Relaxed surfaces of AsS2Sc4 (Pnma)

Miller indices refer to the conventional cell with roughly a = 11.1 Å, b = 3.7 Å, c = 12.9 Å. A slab's termination, or an adsorbate's site, needn't be the most stable one. Unless it was free, the lattice is the bulk crystal's, which may come from another functional.

A (013) slab (16 As, 32 S and 64 Sc atoms), relaxed in r2SCAN:
112
Lattice="10.8444 0 0 0 17.2915 0 0 0 26.523" pbc="T T F"
S 9.432 0.818 7.652
S 6.835 9.464 7.652
As 8.321 4.594 8.24
Sc 7.862 7.227 8.216
As 7.946 13.24 8.24
Sc 8.404 15.873 8.216
Sc 7.125 1.939 8.706
Sc 9.141 10.585 8.706
S 10.104 8.156 8.802
S 6.163 16.801 8.802
S 4.62 2.657 8.896
Sc 5.558 5.031 8.908
Sc 4.926 8.155 8.895
S 0.802 11.303 8.896
Sc 10.708 13.677 8.908
Sc 0.496 16.8 8.895
Sc 10.144 2.737 9.102
Sc 6.122 11.383 9.102
Sc 0.012 5.765 9.391
Sc 5.41 14.411 9.391
As 2.844 6.457 9.593
As 2.578 15.103 9.593
Sc 3.867 0.343 9.68
Sc 1.555 8.988 9.68
Sc 2.529 3.719 9.925
Sc 2.893 12.365 9.925
S 1.216 1.46 10.399
S 4.207 10.106 10.399
S 6.674 7.114 10.454
S 9.593 15.76 10.454
Sc 7.933 4.862 10.948
Sc 8.334 13.508 10.948
As 8.311 2.186 11.116
As 7.956 10.832 11.116
Sc 9.253 8.279 11.37
Sc 7.013 16.925 11.37
Sc 5.427 2.846 11.495
Sc 10.84 11.491 11.495
Sc 4.744 5.887 11.699
Sc 0.678 14.533 11.699
S 10.06 5.879 11.779
S 6.207 14.525 11.779
S 4.656 0.42 12.012
Sc 10.19 0.381 11.987
Sc 6.077 9.026 11.987
S 0.766 9.066 12.012
Sc 0.035 3.475 12.101
Sc 5.387 12.121 12.101
Sc 1.624 6.626 12.309
Sc 3.798 15.272 12.309
As 2.862 4.08 12.583
As 2.56 12.726 12.583
Sc 2.477 1.391 12.735
Sc 2.946 10.036 12.735
S 6.648 4.77 13.217
S 9.618 13.416 13.217
S 4.196 7.801 13.306
S 1.226 16.447 13.306
Sc 7.899 2.535 13.788
Sc 8.368 11.181 13.788
As 7.982 8.492 13.94
As 8.284 17.137 13.94
Sc 9.22 5.945 14.214
Sc 7.046 14.591 14.214
Sc 5.457 0.451 14.422
Sc 10.81 9.096 14.422
Sc 4.767 3.545 14.535
S 10.078 3.506 14.511
Sc 0.655 12.191 14.535
S 6.188 12.152 14.511
S 0.785 6.692 14.744
S 4.638 15.338 14.744
Sc 6.1 6.684 14.824
Sc 10.167 15.33 14.824
Sc 0.005 1.08 15.028
Sc 5.418 9.726 15.028
Sc 1.591 4.292 15.153
Sc 3.831 12.938 15.153
As 2.888 1.74 15.407
As 2.534 10.386 15.407
Sc 2.912 7.709 15.575
Sc 2.51 16.355 15.575
S 6.638 2.465 16.124
S 4.17 5.457 16.069
S 9.629 11.111 16.124
S 1.252 14.103 16.069
Sc 7.952 0.207 16.598
Sc 8.315 8.852 16.598
Sc 9.289 3.583 16.843
Sc 6.977 12.229 16.843
As 8.001 6.114 16.93
As 8.266 14.76 16.93
Sc 10.833 6.806 17.132
Sc 5.434 15.452 17.132
Sc 4.722 1.188 17.421
Sc 0.7 9.834 17.421
S 10.043 1.269 17.627
Sc 5.918 4.417 17.628
Sc 5.286 7.54 17.615
S 6.224 9.914 17.627
Sc 10.348 13.063 17.628
Sc 0.136 16.186 17.615
S 0.74 4.416 17.721
S 4.682 13.062 17.721
Sc 1.703 1.986 17.817
Sc 3.719 10.632 17.817
Sc 2.982 5.344 18.307
As 2.524 7.977 18.283
Sc 2.44 13.99 18.307
As 2.898 16.623 18.283
S 4.009 3.108 18.871
S 1.413 11.753 18.871

A (100) slab (4 As, 8 S and 16 Sc atoms), relaxed in r2SCAN:
28
Lattice="3.6882 0 0 0 13.2879 0 0 0 25.7038" pbc="T T F"
As 0.922 4.5 7.661
Sc 2.766 2.683 7.991
Sc 2.766 6.151 8.708
S 0.922 7.952 9.038
S 0.922 1.258 9.155
Sc 0.922 12.003 9.252
Sc 2.766 9.473 10.003
Sc 0.922 3.749 10.392
Sc 2.766 1.186 11.007
S 2.766 11.938 11.029
S 2.766 5.405 11.119
Sc 0.922 7.142 11.523
Sc 0.922 10.785 12.425
As 2.766 8.782 12.846
As 0.922 2.138 12.858
Sc 2.766 4.141 13.279
Sc 2.766 0.498 14.181
S 0.922 12.049 14.585
S 0.922 5.294 14.675
Sc 0.922 7.83 14.697
Sc 2.766 10.393 15.312
Sc 0.922 2.829 15.701
Sc 2.766 5.359 16.452
S 2.766 7.902 16.549
S 2.766 1.308 16.666
Sc 0.922 12.795 16.996
Sc 0.922 9.327 17.713
As 2.766 11.144 18.043

A (113) slab (16 As, 32 S and 64 Sc atoms), relaxed in r2SCAN:
112
Lattice="11.4544 0 0 3.5627 16.9205 0 0 0 26.3132" pbc="T T F"
Sc 2.361 0.646 7.789
S 6.127 15.071 7.879
S 11.58 12.135 8.077
Sc 3.578 3.818 8.309
S 1.245 2.928 8.456
S 7.588 5.998 8.692
As 4.823 1.523 8.842
Sc 9.207 11.321 8.797
Sc 8.926 8.154 8.943
Sc 11.807 9.739 8.855
Sc 6.41 12.802 8.93
S 8.735 2.555 8.981
As 11.513 7.095 8.964
As 6.726 10.043 8.962
As 13.331 15.657 8.982
Sc 9.791 4.918 9.126
Sc 10.853 1.234 9.158
Sc 6.568 3.749 9.25
Sc 5.659 7.487 9.25
S 3.476 6.044 9.284
Sc 7.426 0.372 9.443
Sc 11.024 14.2 9.377
Sc 8.029 15.801 9.422
Sc 13.724 12.802 9.699
S 2.505 10.23 9.977
Sc 4.684 15.599 10.081
Sc 1.279 4.931 10.229
S 8.614 13.387 10.19
Sc 2.366 1.657 10.559
S 10.11 9.97 10.737
S 4.687 13.072 10.67
Sc 2.476 7.809 10.772
Sc 4.719 10.561 11.113
Sc 7.72 6.112 11.408
S 11.57 0.723 11.452
Sc 10.656 7.564 11.542
Sc 7.685 9.271 11.49
Sc 8.568 2.754 11.679
S 6.378 3.938 11.724
As 10.368 4.894 11.741
Sc 4.258 5.272 11.721
Sc 13.161 15.966 11.7
Sc 5.322 1.605 11.783
As 5.267 7.877 11.831
As 12.114 13.4 11.793
As 7.066 16.386 11.856
S 7.53 0.429 11.967
Sc 9.745 12.034 12.126
Sc 6.749 13.682 12.074
Sc 9.716 15.201 12.078
S 2.332 3.608 12.179
Sc 12.682 10.691 12.33
S 12.661 8.196 12.924
Sc 3.394 13.381 12.896
Sc 11.516 2.743 12.977
S 7.433 11.322 12.989
S 8.772 7.76 13.324
Sc 4.689 16.339 13.336
Sc 1.356 5.701 13.417
S 3.544 10.887 13.389
Sc 3.523 8.392 13.983
S 13.872 15.475 14.134
Sc 6.489 3.881 14.235
Sc 9.456 5.4 14.239
Sc 6.46 7.048 14.187
S 5.112 1.733 14.346
Sc 7.32 0.556 14.531
As 9.139 2.696 14.457
As 4.091 5.683 14.521
As 10.938 11.206 14.482
Sc 3.044 3.116 14.613
Sc 11.947 13.81 14.592
As 5.837 14.188 14.572
S 9.826 15.144 14.59
Sc 7.637 16.328 14.634
Sc 8.519 9.811 14.823
Sc 5.548 11.518 14.771
S 1.072 1.438 14.861
Sc 8.484 12.97 14.905
Sc 11.486 8.521 15.2
Sc 13.728 11.273 15.541
S 11.517 6.01 15.644
S 6.095 9.113 15.576
Sc 10.276 0.505 15.754
S 7.591 5.695 16.123
Sc 3.471 14.151 16.084
Sc 11.521 3.483 16.232
S 2.245 8.852 16.337
Sc 2.481 6.281 16.614
Sc 5.216 1.79 16.871
Sc 8.175 3.281 16.892
Sc 5.18 4.882 16.936
S 12.729 13.038 17.029
Sc 10.546 11.596 17.063
Sc 9.637 15.333 17.064
Sc 1.789 0.928 17.155
Sc 6.414 14.164 17.188
As 2.874 3.425 17.331
As 4.691 11.987 17.35
S 7.47 16.527 17.332
Sc 9.795 6.28 17.383
As 9.479 9.04 17.351
Sc 7.279 10.928 17.37
As 7.819 0.639 17.471
Sc 6.998 7.761 17.516
Sc 4.398 9.343 17.458
S 8.617 13.084 17.621
S 3.505 16.154 17.857
Sc 12.627 15.264 18.004
S 4.624 6.947 18.236
S 10.078 4.011 18.434
Sc 10.281 1.516 18.524

A (001) slab (4 As, 8 S and 16 Sc atoms), relaxed in r2SCAN:
28
Lattice="3.6882 0 0 0 10.8444 0 0 0 27.2004" pbc="T T F"
Sc 2.766 9.546 7.716
S 2.766 1.084 8.113
Sc 2.766 6.347 8.193
S 0.922 4.614 8.264
As 0.922 8.196 9.116
Sc 2.766 3.201 9.422
Sc 0.922 0.266 9.793
Sc 0.922 5.662 10.746
Sc 2.766 8.602 11.093
As 0.922 2.761 11.414
S 0.922 10.015 12.233
Sc 2.766 0.932 12.428
S 2.766 6.448 12.36
Sc 2.766 4.061 13.073
Sc 0.922 6.783 14.127
S 0.922 4.397 14.84
Sc 0.922 9.913 14.773
S 2.766 0.83 14.968
As 2.766 8.083 15.787
Sc 0.922 2.243 16.107
Sc 2.766 5.182 16.455
Sc 2.766 10.578 17.408
Sc 0.922 7.643 17.779
As 2.766 2.648 18.085
S 2.766 6.23 18.937
Sc 0.922 4.497 19.008
S 0.922 9.76 19.087
Sc 0.922 1.298 19.484

A (114) slab (20 As, 40 S and 80 Sc atoms), relaxed in r2SCAN:
140
Lattice="11.4544 0 0 4.7503 19.2783 0 0 0 27.0843" pbc="T T F"
Sc 2.022 1.827 7.672
As 13.306 16.153 7.764
Sc 10.918 14.848 8.031
S 11.03 1.443 8.094
S 14.08 10.788 8.165
Sc 14.272 18.644 8.212
Sc 13.88 13.362 8.333
As 8.409 19.172 8.34
Sc 7.979 16.515 8.357
S 7.445 0.753 8.47
S 6.57 4.172 8.64
Sc 10.862 17.82 8.574
Sc 2.974 8.375 8.719
S 10.301 10.341 8.811
S 8.617 14.07 8.779
Sc 8.825 2.914 8.902
Sc 5.231 2.046 8.983
As 10.566 5.22 9.068
S 4.752 13.436 9.101
Sc 4.432 15.959 9.142
S 2.817 3.638 9.185
Sc 7.925 6.242 9.193
Sc 10.689 7.897 9.298
Sc 4.586 5.583 9.425
As 5.543 8.194 9.487
Sc 7.979 9.429 9.469
Sc 5.745 18.883 9.601
Sc 4.781 10.948 9.684
Sc 11.807 2.889 10.091
As 12.036 13.635 10.24
Sc 9.652 12.24 10.292
Sc 12.618 10.84 10.369
Sc 13.015 16.157 10.52
S 12.79 8.268 10.607
Sc 6.699 13.887 10.584
S 14.852 18.061 10.593
Sc 1.561 5.721 10.742
As 6.913 16.617 10.791
Sc 9.648 15.431 10.872
S 7.265 11.336 11.045
Sc 7.571 0.482 11.137
S 11.008 17.58 11.069
Sc 8.72 18.782 11.137
S 9.034 7.873 11.228
S 5.348 1.709 11.406
Sc 6.695 3.938 11.371
Sc 14.766 13.541 11.409
As 9.376 2.66 11.52
Sc 9.632 5.343 11.636
S 1.487 1.144 11.655
Sc 3.302 3.091 11.727
S 3.393 10.992 11.726
Sc 6.627 7.016 11.844
Sc 3.631 8.419 11.867
As 4.231 5.631 12.057
Sc 4.53 16.349 12.19
Sc 10.56 0.403 12.484
As 10.789 11.124 12.613
Sc 11.388 8.325 12.783
Sc 8.401 9.727 12.812
Sc 11.781 13.64 12.935
S 11.662 5.771 13.011
Sc 5.477 11.371 13.037
S 13.617 15.517 12.984
Sc 11.83 3.231 13.24
Sc 8.392 12.87 13.194
As 5.701 14.061 13.158
S 9.769 15.035 13.389
S 6.022 8.856 13.525
Sc 7.516 16.24 13.51
S 7.807 5.363 13.559
Sc 11.064 17.257 13.575
S 8.811 18.462 13.695
Sc 13.454 10.987 13.844
As 8.129 0.157 13.926
Sc 5.438 1.349 13.891
Sc 8.353 2.848 14.047
Sc 2.049 0.579 14.15
S 2.167 8.448 14.073
S 4.963 17.98 14.1
Sc 5.428 4.491 14.272
Sc 2.442 5.894 14.301
As 3.04 3.094 14.471
Sc 14.724 13.816 14.6
Sc 14.05 17.148 14.894
As 9.599 8.588 15.027
Sc 10.199 5.8 15.217
Sc 7.202 7.203 15.24
S 10.437 3.227 15.358
Sc 4.197 8.875 15.448
Sc 10.528 11.128 15.357
S 12.342 13.075 15.429
As 4.454 11.559 15.564
Sc 10.518 0.678 15.675
Sc 7.135 10.281 15.713
S 8.482 12.51 15.678
S 4.796 6.346 15.857
Sc 6.259 13.737 15.947
Sc 9.859 14.715 15.947
S 6.565 2.882 16.039
S 7.572 15.917 16.015
Sc 8.931 18.066 16.212
Sc 12.269 8.498 16.343
As 11.667 16.88 16.294
Sc 7.13 0.332 16.5
S 12.494 5.951 16.478
S 15.183 15.435 16.491
Sc 5.565 17.34 16.564
Sc 1.211 3.379 16.716
As 1.793 0.584 16.845
Sc 4.178 1.979 16.792
Sc 13.477 11.33 16.993
Sc 9.049 3.271 17.4
Sc 12.835 14.614 17.483
Sc 5.85 4.789 17.616
As 8.287 6.025 17.597
Sc 9.244 8.636 17.659
Sc 3.14 6.322 17.786
Sc 5.904 7.977 17.892
S 11.013 10.581 17.9
Sc 14.148 17.537 17.942
S 9.077 0.783 17.983
As 3.263 8.998 18.017
Sc 8.598 12.173 18.101
Sc 5.005 11.304 18.183
S 5.213 0.149 18.305
S 3.529 3.878 18.273
Sc 10.855 5.843 18.365
S 7.26 10.046 18.444
Sc 7.718 15.677 18.511
S 6.385 13.465 18.614
As 10.171 14.325 18.744
Sc 10.601 16.982 18.727
Sc 11.404 0.857 18.751
S 11.204 3.43 18.919
Sc 4.308 14.853 18.873
S 14.254 12.775 18.99
Sc 7.662 18.649 19.053
As 5.274 17.344 19.32
Sc 11.807 12.391 19.413

A (213) slab (20 As, 40 S and 80 Sc atoms), relaxed in r2SCAN with the first 54 atoms held:
140
Lattice="13.1154 0 0 6.2231 16.1329 0 0 0 26.9237" pbc="T T F"
Sc 9.256 1.263 11.242
Sc 12.066 5.685 11.192
Sc 12.425 13.264 11.291
S 14.123 15.2 11.318
Sc 7.475 15.289 11.305
Sc 11.958 10.074 11.417
As 11.375 3.067 11.527
S 5.491 10.093 11.505
As 14.521 11.121 11.546
Sc 15.904 13.472 11.599
S 18.074 14.892 11.662
Sc 4.773 7.651 11.938
S 9.442 9.882 11.915
S 9.896 6.251 12.497
Sc 14.566 8.482 12.474
S 1.264 1.241 12.75
Sc 3.434 2.661 12.813
As 4.818 5.012 12.866
S 13.848 6.039 12.907
As 7.963 13.065 12.885
Sc 7.38 6.059 12.995
Sc 11.864 0.844 13.107
S 5.216 0.933 13.094
Sc 6.913 2.869 13.121
Sc 7.272 10.447 13.22
Sc 10.082 14.87 13.17
Sc 16.909 10.81 13.304
Sc 13.471 3.594 13.62
Sc 9.992 3.956 13.704
Sc 10.351 11.534 13.803
S 12.048 13.471 13.83
Sc 5.4 13.56 13.817
Sc 13.405 15.666 13.754
Sc 9.884 8.345 13.928
As 9.301 1.338 14.039
S 3.416 8.364 14.016
As 12.446 9.392 14.058
Sc 13.83 11.742 14.111
S 16 13.163 14.173
S 7.368 8.153 14.427
Sc 2.699 5.922 14.45
S 7.822 4.521 15.009
Sc 12.491 6.752 14.985
Sc 1.36 0.932 15.324
S 18.528 15.644 15.262
As 2.743 3.283 15.378
S 11.773 4.31 15.419
As 5.889 11.336 15.397
Sc 5.306 4.33 15.507
Sc 4.839 1.14 15.633
Sc 16.012 15.247 15.619
S 9.364 15.336 15.606
Sc 5.198 8.718 15.731
Sc 8.008 13.141 15.681
S 14.019 9.673 7.5
S 5.395 4.905 7.624
Sc 5.422 11.91 7.72
As 9.158 8.273 7.76
S 4.921 9.43 7.835
As 6.047 0.376 7.882
S 9.396 4.281 7.882
Sc 7.683 6.09 7.966
Sc 2.953 4.416 8.098
Sc 11.534 9.444 8.068
Sc 7.879 2.279 8.322
Sc 11.015 6.233 8.292
Sc 11.449 14.016 8.27
Sc 7.879 14.176 8.461
S 9.918 0.766 8.637
Sc 14.158 7.437 8.646
Sc 3.435 0.806 8.737
Sc 4.507 7.067 8.748
Sc 14.403 14.979 8.839
S 0.883 0.455 8.945
Sc 11.27 2.954 8.855
As 13.436 4.774 8.898
S 7.617 11.735 8.857
Sc 13.995 11.773 8.879
As 16.492 12.955 8.977
Sc 18.027 15.238 9.169
S 11.485 11.632 9.349
Sc 6.916 9.389 9.384
Sc 16.653 10.243 9.904
S 12.03 7.967 10.033
S 3.385 2.924 10.16
Sc 5.519 4.415 10.268
As 6.894 6.771 10.382
S 15.884 7.802 10.414
As 10.038 14.795 10.41
Sc 13.969 2.543 10.523
Sc 9.505 7.773 10.476
Sc 9.028 4.598 10.581
Sc 5.938 0.492 10.67
S 7.293 2.692 10.663
Sc 9.315 12.154 10.687
Sc 5.88 12.525 10.779
Sc 2.454 5.298 11.099
Sc 14.811 9.106 15.825
Sc 11.384 1.878 16.145
Sc 7.949 2.249 16.237
Sc 8.236 9.805 16.343
S 9.972 11.711 16.261
Sc 11.326 13.911 16.254
Sc 7.759 6.63 16.448
Sc 16.411 11.86 16.401
S 14.495 6.602 16.51
As 10.37 7.633 16.542
As 13.449 15.741 16.514
Sc 11.745 9.988 16.656
S 13.879 11.48 16.764
S 5.234 6.437 16.891
Sc 13.727 4.161 17.02
Sc 10.349 5.014 17.539
S 5.779 2.771 17.575
Sc 18.575 15.298 17.755
As 0.772 1.448 17.947
Sc 3.269 2.631 18.045
As 3.828 9.63 18.025
S 16.381 13.948 17.978
S 9.647 2.668 18.067
Sc 5.994 11.45 18.068
Sc 9.084 15.557 18.085
Sc 12.757 7.337 18.175
Sc 13.829 13.598 18.187
Sc 3.107 6.966 18.278
S 7.346 13.638 18.286
Sc 9.385 0.227 18.463
Sc 6.249 8.171 18.631
Sc 9.385 12.125 18.602
Sc 5.815 0.388 18.654
Sc 14.311 9.988 18.826
Sc 5.73 4.96 18.856
Sc 9.581 8.313 18.957
S 7.868 10.122 19.042
As 11.217 14.028 19.042
S 12.343 4.974 19.088
Sc 11.842 2.493 19.204
As 8.106 6.13 19.164
S 11.869 9.499 19.3
S 3.245 4.731 19.423

A (101) slab (8 As, 16 S and 32 Sc atoms), relaxed in r2SCAN with the first 34 atoms held:
56
Lattice="3.6882 0 0 0 17.1514 0 0 0 33.3996" pbc="T T F"
S 0.922 12.108 11.84
S 2.766 15.338 11.775
As 2.766 8.508 12.538
Sc 2.766 0.528 12.645
Sc 0.922 6.404 12.566
Sc 0.922 14.214 13.19
S 2.766 4.792 13.383
Sc 2.766 11.365 13.477
Sc 0.922 3.039 13.783
S 0.922 0.461 14.468
Sc 0.922 8.949 14.559
As 2.766 13.765 15.246
Sc 2.766 1.495 15.933
Sc 2.766 5.175 15.852
S 2.766 10.177 15.865
Sc 0.922 15.657 16.084
S 0.922 6.975 16.151
Sc 0.922 11.977 16.165
As 0.922 3.386 16.77
Sc 2.766 8.202 17.458
S 2.766 16.69 17.548
Sc 2.766 14.112 18.234
Sc 0.922 5.786 18.54
S 0.922 12.36 18.633
Sc 2.766 2.937 18.826
Sc 0.922 16.623 19.372
As 0.922 8.644 19.478
Sc 2.766 10.748 19.45
S 0.922 1.813 20.242
S 2.766 5.043 20.176
As 2.766 15.364 20.94
Sc 2.766 7.385 21.046
Sc 0.922 13.26 20.968
Sc 0.922 3.92 21.592
S 0.922 0.232 7.677
Sc 2.766 15.544 7.683
As 0.922 13.874 8.528
Sc 2.766 1.318 9.08
Sc 2.766 7.33 10.028
S 0.922 5.531 10.095
Sc 0.922 16.188 10.197
Sc 2.766 13.225 10.359
Sc 2.766 3.957 11.014
Sc 0.922 9.743 11.025
As 0.922 1.835 11.07
Sc 2.766 1.053 21.865
S 2.766 11.667 21.883
Sc 0.922 9.855 22.14
S 0.922 7.119 22.861
Sc 0.922 15.864 22.944
As 2.766 3.404 23.597
Sc 2.766 8.232 24.295
S 2.766 16.966 24.332
Sc 0.922 1.585 24.381
Sc 0.922 5.295 24.652
S 2.766 6.371 25.926

A (014) slab (20 As, 40 S and 80 Sc atoms), relaxed in r2SCAN:
140
Lattice="10.8444 0 0 0 19.8549 0 0 0 27.9851" pbc="T T F"
As 8.337 10.421 7.521
S 6.79 15.278 7.671
Sc 6.923 8.136 7.765
S 4.499 8.451 7.891
Sc 7.817 13.012 7.958
Sc 10.112 8.46 8.178
Sc 5.447 10.789 8.337
Sc 4.86 13.824 8.74
S 10.063 13.813 8.654
S 9.397 3.929 8.846
As 7.933 18.896 8.791
Sc 10.804 11.36 8.887
Sc 9.129 16.227 8.881
Sc 8.379 1.649 9.118
Sc 2.444 9.285 9.112
As 2.787 12.024 9.199
S 0.794 16.896 9.169
S 1.06 7.122 9.356
Sc 6.111 16.949 9.4
Sc 10.699 19.24 9.502
Sc 1.505 14.494 9.634
S 6.136 2.484 9.837
Sc 0.465 2.468 9.907
Sc 7.052 4.942 10.037
As 8.234 7.515 9.969
Sc 5.383 0.035 10.1
S 6.576 12.506 10.107
Sc 7.88 10.21 10.253
Sc 2.888 17.794 10.335
As 2.552 0.69 10.38
S 4.59 5.57 10.449
Sc 10.167 5.634 10.507
Sc 5.351 8.08 10.478
S 4.221 15.515 10.535
Sc 3.829 3.18 10.841
Sc 4.661 11.175 11.217
Sc 9.28 13.575 11.224
S 9.567 1.228 11.321
Sc 10.809 8.713 11.255
S 9.982 11.129 11.258
As 7.965 16.116 11.303
Sc 2.47 6.494 11.464
Sc 8.333 18.786 11.51
S 1.2 4.171 11.683
As 2.823 9.205 11.78
Sc 1.526 11.736 11.84
Sc 0.005 16.707 11.777
Sc 6.099 14.206 11.903
S 0.779 14.229 11.97
Sc 7.003 2.26 12.391
S 6.518 9.764 12.439
Sc 0.667 19.696 12.385
As 8.282 4.824 12.463
Sc 5.386 17.248 12.459
S 6.206 19.674 12.471
Sc 7.863 7.519 12.665
Sc 2.956 15.083 12.82
Sc 5.407 5.376 12.976
As 2.554 17.771 13.021
Sc 3.791 0.476 13.096
S 4.639 2.927 13.148
Sc 10.17 2.906 13.097
S 4.275 12.831 13.116
Sc 0 5.948 13.628
Sc 4.693 8.394 13.643
S 9.98 8.382 13.657
Sc 9.317 10.885 13.701
S 9.64 18.357 13.735
As 8.008 13.405 13.791
Sc 2.453 3.782 13.994
Sc 8.392 16.073 13.991
As 2.836 6.45 14.195
S 1.204 1.498 14.25
Sc 1.527 8.97 14.284
S 0.864 11.473 14.329
Sc 6.151 11.461 14.342
Sc 0 13.907 14.357
S 6.205 16.928 14.837
S 6.569 7.024 14.869
Sc 0.675 16.949 14.889
Sc 7.053 19.379 14.889
As 8.291 2.084 14.965
Sc 5.437 14.478 15.009
Sc 7.888 4.772 15.165
Sc 2.982 12.336 15.32
S 4.638 0.18 15.514
Sc 5.459 2.606 15.526
S 4.326 10.091 15.546
As 2.562 15.031 15.522
Sc 10.177 0.159 15.6
Sc 3.841 17.595 15.594
S 10.065 5.626 16.015
Sc 4.745 5.649 16.083
Sc 9.319 8.119 16.145
Sc 10.839 3.148 16.208
As 8.021 10.65 16.206
S 9.644 15.684 16.302
Sc 2.511 1.069 16.475
Sc 8.374 13.361 16.522
As 2.879 3.739 16.682
S 0.862 8.726 16.727
Sc 0.035 11.142 16.73
S 1.278 18.626 16.664
Sc 1.565 6.28 16.761
Sc 6.184 8.68 16.768
Sc 7.016 16.675 17.144
S 6.624 4.34 17.45
Sc 5.494 11.775 17.507
Sc 0.678 14.221 17.478
S 6.254 14.285 17.536
Sc 7.956 2.061 17.65
As 8.293 19.165 17.606
Sc 2.964 9.645 17.732
S 4.269 7.349 17.878
Sc 3.793 14.913 17.948
Sc 5.462 19.82 17.885
As 2.611 12.34 18.017
S 4.709 17.371 18.148
Sc 10.379 17.387 18.078
Sc 9.339 5.361 18.351
Sc 0.145 0.615 18.483
Sc 4.733 2.906 18.586
S 9.785 12.733 18.629
S 10.051 2.959 18.817
As 8.058 7.831 18.786
Sc 8.4 10.57 18.874
Sc 2.465 18.206 18.867
Sc 1.715 3.628 19.104
Sc 0.041 8.495 19.098
S 1.447 15.926 19.139
As 2.912 0.959 19.195
Sc 5.984 6.031 19.245
S 0.781 6.042 19.331
Sc 5.397 9.066 19.649
Sc 0.733 11.394 19.807
Sc 3.027 6.843 20.027
S 6.345 11.404 20.094
Sc 3.921 11.719 20.22
S 4.054 4.577 20.315
As 2.508 9.434 20.464

A (311) slab (20 As, 40 S and 80 Sc atoms), relaxed in r2SCAN:
140
Lattice="13.7903 0 0 -2.9592 15.2076 0 0 0 28.1855" pbc="T T F"
S 3.948 12.702 7.479
Sc 2.733 4.075 7.821
S 0.714 5.456 7.846
S 5.199 3.873 8.152
Sc 4.741 1.401 8.647
As 3.447 8.479 8.611
S 10.205 13.544 8.636
As 10.565 8.472 8.715
Sc 5.001 6.338 8.849
Sc -1.189 6.783 8.791
S -0.264 11.907 8.87
Sc 5.164 14.415 8.864
Sc 11.538 0.325 8.997
Sc 11.108 11.137 8.951
Sc 4.616 10.987 9.125
Sc 1.985 13.034 9.069
As 2.134 1.845 9.201
S 7.497 6.514 9.218
Sc -1.125 14.309 9.178
Sc 7.471 3.93 9.322
Sc 7.917 12.467 9.273
As 9.18 1.638 9.408
Sc 1.188 9.751 9.353
Sc 0.106 3.714 9.598
Sc 8.121 9.05 9.777
S 11.669 4.861 10.03
Sc 2.008 6.396 10.027
S 3.017 15.054 10.068
Sc 9.726 6.414 10.567
S 0.043 7.949 10.565
S 5.832 12.793 10.626
Sc 3.841 3.636 10.689
As 2.613 11.086 11.121
Sc 11.629 9.107 11.188
As 9.516 10.957 11.178
S 12.253 1.007 11.296
Sc 7.101 1.699 11.341
Sc 10.588 2.974 11.304
S 4.363 6.1 11.29
Sc 4.016 8.638 11.302
Sc 9.958 13.719 11.314
Sc 3.889 0.223 11.526
Sc 0.139 12.169 11.636
Sc 6.946 14.934 11.637
S -1.392 14.247 11.712
Sc 0.93 1.504 11.764
Sc 6.807 6.569 11.758
S 6.469 9.094 11.799
As 1.359 4.223 11.943
Sc 3.733 13.516 11.874
As 8.234 4.192 11.971
Sc -0.751 6.071 11.999
Sc 7.098 11.534 12.35
S 4.914 2.343 12.559
Sc 1.048 8.936 12.638
S 10.855 7.264 12.683
Sc 8.791 8.761 13.037
S -0.981 10.441 13.04
S 7.884 0.167 13.17
Sc 2.721 6.149 13.291
Sc 10.601 11.597 13.654
As 1.599 13.496 13.656
As 8.525 13.471 13.686
Sc 11.88 1.009 13.84
S 11.285 3.516 13.825
Sc 6.145 4.193 13.837
S 3.379 8.609 13.802
Sc 3.037 11.147 13.907
Sc 2.877 2.692 14.04
Sc 9.617 5.504 13.955
Sc 8.94 2.291 14.145
Sc -0.758 14.687 14.23
Sc 5.673 0.79 14.348
Sc -0.062 3.974 14.346
Sc 5.821 9.043 14.278
S 0.532 1.467 14.36
S 5.479 11.582 14.384
As 0.334 6.719 14.499
As 7.259 6.694 14.529
Sc 12.047 8.593 14.532
Sc 6.138 14.041 14.894
S 3.933 4.816 15.015
S 9.84 9.75 15.145
Sc 0.067 11.429 15.148
Sc 7.811 11.255 15.547
S -1.997 12.927 15.502
S 6.903 2.64 15.627
Sc 1.76 8.657 15.835
As 3.584 0.791 16.214
As 10.459 0.76 16.243
Sc 9.609 14.12 16.187
Sc 5.125 6.675 16.312
Sc 10.888 3.479 16.421
S 2.39 11.097 16.387
Sc 2.051 13.621 16.427
Sc 1.913 5.256 16.548
S 10.25 5.944 16.473
Sc 8.72 8.022 16.549
Sc 7.929 4.76 16.659
Sc 4.716 3.284 16.845
Sc 1.23 2.009 16.882
S -0.435 3.976 16.889
Sc -1.1 6.471 16.872
Sc 4.842 11.553 16.884
S 4.495 14.091 16.895
As -0.658 9.234 17.008
Sc 11.019 11.083 16.997
As 6.245 9.105 17.065
Sc 7.977 1.347 17.496
S 3.026 7.397 17.56
S 8.815 12.242 17.62
Sc -0.868 13.777 17.618
S 5.841 5.137 18.118
S 0.148 0.122 18.156
Sc 6.85 13.794 18.159
Sc 0.737 11.141 18.409
Sc 11.711 1.269 18.587
As 2.638 3.345 18.778
Sc 7.67 10.439 18.832
Sc 4.346 1.053 18.863
Sc 0.941 7.723 18.913
As 9.684 3.138 18.985
Sc 9.983 5.881 19.007
S 1.361 13.676 18.967
Sc 6.873 7.157 19.117
Sc 4.242 9.203 19.06
Sc 0.28 4.658 19.189
Sc 11.541 9.053 19.235
Sc 3.695 5.776 19.322
S 9.122 8.284 19.315
Sc 3.857 13.853 19.337
Sc 10.047 13.407 19.395
Sc 7.077 3.582 19.538
S 12.444 6.647 19.549
As -1.706 11.718 19.47
As 5.412 11.711 19.574
S 6.618 1.11 20.033
S 8.144 14.734 20.34
Sc 9.084 0.908 20.365
S 4.91 7.489 20.707
